Relaxed structures: P4/mbm Ta3B2(111) on I-42d CuBS2(110)

2 cells of Ta3B2(111) on 3 of CuBS2(110), with [01-1] along [1-10]; the film is strained by +1.7% and −1.8% in the plane and +0.3% along its normal. The learned potential PET-MAD placed the film on the substrate, for up to three pairs of terminations. DFT then relaxed up to 6 Å on each side of the interface, with the rest of the substrate held and the rest of the film rigid, and the same atoms of each slab alone.

The strained slab of P4/mbm Ta3B2(111) alone (40 B and 60 Ta atoms), relaxed in r2SCAN+rVV10:
100
Lattice="4.3286 5.5453 0 -12.8204 5.5453 0 0 0 25.6" pbc="T T F"
B -3.329 1.689 6.594
B -1.652 1.696 6.593
B -7.575 7.235 6.594
B -5.898 7.242 6.593
Ta -6.745 5.156 6.916
Ta 1.829 5.156 6.916
B 1.81 2.719 7.111
B -2.435 8.264 7.111
Ta -4.518 3.57 7.57
Ta -0.42 3.565 7.575
Ta -8.764 9.116 7.57
Ta -4.666 9.11 7.576
Ta 0.241 0.887 7.715
Ta -9.463 6.432 7.712
Ta -4.004 6.432 7.715
Ta -0.888 6.432 7.712
B -2.459 4.692 8.447
B -6.705 10.237 8.447
Ta -2.484 2.158 8.754
Ta -6.73 7.703 8.754
B -7.691 5.373 9.018
B -5.799 5.372 9.017
B 0.884 5.373 9.018
B 2.775 5.372 9.017
Ta -6.76 3.145 9.434
Ta 1.815 3.145 9.434
B -11.024 6.173 9.581
B -2.45 6.173 9.581
Ta -0.339 1.628 10.33
Ta -9.52 4.4 10.33
Ta -3.981 4.402 10.33
Ta -0.946 4.4 10.33
Ta -8.877 7.172 10.331
Ta -4.585 7.173 10.33
Ta -0.302 7.172 10.331
Ta -8.227 9.948 10.33
B -2.477 2.643 11.107
B -6.723 8.188 11.107
Ta -6.743 5.653 11.269
Ta 1.832 5.653 11.269
B -7.693 3.402 11.65
B -5.824 3.4 11.648
B 0.881 3.402 11.65
B -10.07 8.946 11.648
Ta -11.023 6.688 12.031
Ta -2.448 6.688 12.031
B -2.465 4.157 12.222
B -6.71 9.703 12.222
Ta -4 2.393 12.964
Ta -0.959 2.395 12.964
Ta -8.889 5.168 12.964
Ta -4.603 5.166 12.963
Ta -0.314 5.168 12.964
Ta 3.971 5.166 12.963
Ta -8.246 7.939 12.964
Ta -5.205 7.941 12.964
B -6.738 6.176 13.706
B 1.836 6.176 13.706
Ta -6.757 3.643 13.891
Ta 1.817 3.643 13.891
B 0.861 1.385 14.269
B -10.083 6.929 14.269
B -3.385 6.931 14.269
B -1.508 6.929 14.269
Ta -2.461 4.676 14.656
Ta -6.707 10.222 14.656
B -2.481 2.147 14.846
B -6.727 7.692 14.846
Ta -4.614 3.144 15.606
Ta -0.333 3.145 15.605
Ta -8.258 5.923 15.593
Ta -5.222 5.922 15.594
Ta 0.317 5.923 15.593
Ta 3.353 5.922 15.594
Ta -8.86 8.689 15.606
Ta -4.579 8.691 15.605
B -6.751 4.144 16.314
B 1.823 4.144 16.314
Ta -11.018 7.159 16.469
Ta -2.444 7.159 16.469
B -10.084 4.946 16.908
B -1.509 4.946 16.908
B -3.411 4.952 16.911
B -7.657 10.498 16.911
Ta -2.475 2.68 17.245
Ta -6.721 8.226 17.245
B -6.744 5.645 17.477
B 1.831 5.645 17.477
Ta -8.255 3.877 18.153
Ta -5.251 3.876 18.156
Ta 0.319 3.877 18.153
Ta -9.497 9.421 18.156
Ta -0.392 1.119 18.336
Ta -8.83 6.663 18.331
Ta -4.638 6.664 18.336
Ta -0.256 6.663 18.331
B -11.017 7.596 18.828
B -2.443 7.596 18.828
Ta -11.028 5.221 18.968
Ta -2.454 5.221 18.968
